Relaxed surfaces of SnCd3Te5 (P1)

Miller indices refer to the conventional cell with roughly a = 7.7 Å, b = 7.7 Å, c = 6.3 Å, alpha = 65.9°, beta = 65.9°, gamma = 80.4°. A slab's termination, or an adsorbate's site, needn't be the most stable one. Unless it was free, the lattice is the bulk crystal's, which may come from another functional.

A (011) slab (9 Cd, 3 Sn and 15 Te atoms), relaxed in r2SCAN+rVV10 with the first 11 atoms held:
27
Lattice="7.7199 0 0 -1.2817 7.5993 0 0 0 29.3514" pbc="T T F"
Te 0.162 7.563 11.492
Te 3.554 5.833 12.525
Cd 5.127 3.511 13.049
Te 0.065 4.157 13.414
Cd 1.249 1.676 13.74
Sn 3.733 7.163 14.938
Te 3.784 2.037 15.037
Te 7.65 0.068 15.775
Cd -0.012 5.1 16.027
Te 2.7 5.407 16.827
Te 6.091 3.677 17.859
Te 2.485 0.607 7.03
Te 5.292 6.324 7.946
Cd 2.567 6.027 8.069
Cd 6.304 4.068 9.049
Sn 2.39 1.66 9.51
Te 1.295 4.2 9.744
Te 5.022 2.099 10.497
Cd 5.206 7.189 10.672
Cd -0.189 1.329 18.51
Te 2.528 1.804 18.558
Cd 2.48 7.003 19.251
Sn 6.333 4.949 20.326
Te 5.023 7.417 20.501
Cd 2.841 3.37 20.776
Te 1.157 5.534 21.309
Te 5.227 3.252 22.145

A (010) slab (6 Cd, 2 Sn and 10 Te atoms), relaxed in r2SCAN+rVV10 with the first 7 atoms held:
18
Lattice="6.2883 0 0 3.1148 7.0636 0 0 0 27.2508" pbc="T T F"
Te 1.831 0.555 11.657
Cd 6.469 2.75 12.28
Te 7.63 5.144 13.015
Te 4.593 1.859 14.236
Cd 3.203 4.238 14.868
Te 4.871 6.467 15.453
Sn 6.257 1.321 16.373
Te 1.636 2.041 7.052
Te 7.974 6.487 8.345
Cd 6.663 4.036 8.447
Sn 3.016 1.306 9.264
Te 4.565 3.506 10.178
Cd 2.883 5.846 10.851
Te 7.787 3.557 17.116
Cd 5.987 5.781 18.006
Te 4.965 0.572 18.686
Cd 3.723 3.056 18.888
Te 4.577 5.188 20.236

A (1-10) slab (9 Cd, 3 Sn and 15 Te atoms), relaxed in r2SCAN+rVV10 with the first 11 atoms held:
27
Lattice="6.2883 0 0 0.0077 9.9599 0 0 0 29.5144" pbc="T T F"
Te 4.55 3.183 12.187
Cd 6.076 7.844 12.331
Te 1.788 5.928 13.087
Cd 3.16 1.054 13.423
Cd 0.137 3.937 14.2
Te 4.835 9.025 14.586
Sn 3.048 7.018 15.293
Te 1.298 1.724 15.373
Te 4.649 4.929 16.278
Te 1.384 8.15 17.184
Cd 2.903 2.851 17.328
Te 0.96 8.639 7.441
Te 5.294 0.578 8.04
Cd 0.315 6.312 8.984
Te 1.75 3.958 9.137
Cd 3.236 8.99 9.301
Sn 0.047 2.155 10.307
Te 4.32 6.697 10.418
Te 1.537 0.023 11.347
Te 5.008 1.036 18.101
Cd 6.285 5.985 18.422
Cd 3.221 9.132 19.185
Te 1.677 4.075 19.522
Te 4.371 6.766 20.382
Sn 5.885 2.344 20.555
Cd 6.27 8.494 20.984
Te 1.762 0.433 21.348

A (101) slab (9 Cd, 3 Sn and 15 Te atoms), relaxed in r2SCAN+rVV10 with the first 11 atoms held:
27
Lattice="7.7437 0 0 -1.3191 7.6108 0 0 0 29.9224" pbc="T T F"
Te 0.029 0.017 12.112
Cd 6.344 2.521 12.5
Te 3.665 2.174 13.297
Te 0.307 3.973 14.111
Cd 6.462 6.19 14.639
Te 3.722 5.716 15.149
Sn 3.869 0.574 15.541
Cd 0.184 2.601 16.511
Te 1.387 0.042 16.671
Te 5.196 2.186 17.422
Cd 3.767 4.69 17.81
Te 4.62 7.042 7.723
Cd 0.266 0.959 8.356
Te 2.756 1.872 8.722
Te 6.266 3.447 9.751
Cd 1.26 3.888 9.956
Sn 5.039 5.977 10.249
Cd 2.75 0.506 11.219
Te 2.616 5.577 11.605
Te 1.099 4.304 18.543
Te 5.548 6.216 19.284
Cd 5.136 0.667 20.04
Te 2.5 0.21 20.751
Sn 1.411 2.724 20.854
Cd 4.971 4.425 21.3
Te 6.594 2.265 21.919
Te 2.52 4.576 22.549

A (100) slab (12 Cd, 4 Sn and 20 Te atoms), relaxed in r2SCAN+rVV10 with the first 16 atoms held:
36
Lattice="7.7243 0 0 -2.5698 11.4719 0 0 0 29.2598" pbc="T T F"
Te 3.888 0.059 12.04
Te -1.259 5.795 12.04
Cd 0.159 3.367 12.776
Cd 2.736 9.103 12.776
Te 2.614 4.304 13.675
Te 5.192 10.04 13.675
Cd 3.946 1.947 14.254
Cd -1.201 7.683 14.254
Te 6.673 2.082 15.006
Te 1.526 7.818 15.006
Te 2.383 0.456 16.146
Te 4.961 6.192 16.146
Sn 6.572 4.087 16.927
Sn 1.425 9.823 16.927
Te 1.481 4.728 17.458
Te 4.058 10.464 17.458
Te 0.557 5.427 7.721
Cd 6.413 3.847 8.776
Te 3.796 3.161 9.032
Te -1.354 9.148 9.006
Sn 5.173 0.615 9.541
Sn 0.155 7.073 9.865
Te 2.825 7.613 10.421
Te -0.01 1.738 10.495
Cd 3.714 4.986 11.183
Cd -1.308 10.72 11.247
Cd 2.298 2.199 18.3
Cd 5.318 7.975 18.322
Te 5.018 2.958 19.076
Te 0.186 8.809 19.262
Cd 6.823 0.87 19.416
Cd 1.64 6.345 19.75
Cd 5.747 5.071 20.771
Te 4.114 7.225 20.806
Te 1.203 1.847 20.95
Te 0.532 4.438 21.78
